Relaxed surfaces of HoNbO4 (C2/c)

Miller indices refer to the conventional cell with roughly a = 7.1 Å, b = 10.9 Å, c = 5.1 Å, beta = 131.8°. A slab's termination, or an adsorbate's site, needn't be the most stable one. Unless it was free, the lattice is the bulk crystal's, which may come from another functional.

A (010) slab (4 Ho, 4 Nb and 16 O atoms), relaxed in r2SCAN:
24
Lattice="5.0782 0 0 -0.3599 5.2472 0 0 0 25.4079" pbc="T T F"
O 4.84 1.089 7.678
O 2.418 4.159 7.678
Nb 3.809 0 8.715
Ho 1.09 2.624 8.659
O 2.584 1.262 9.544
O 4.673 3.985 9.544
O 0.109 1.331 10.364
O 2.071 3.916 10.364
Nb 1.27 0 11.127
Ho 3.629 2.624 11.381
O 2.489 0.848 12.239
O 4.769 4.399 12.239
O 4.949 1.775 13.169
O 2.309 3.472 13.169
Ho 3.809 0 14.027
Nb 1.09 2.624 14.28
O 2.251 1.293 15.044
O -0.071 3.955 15.044
O 4.853 1.362 15.863
O 2.404 3.886 15.863
Ho 1.27 0 16.749
Nb 3.629 2.624 16.693
O 2.598 1.535 17.73
O 4.66 3.712 17.73
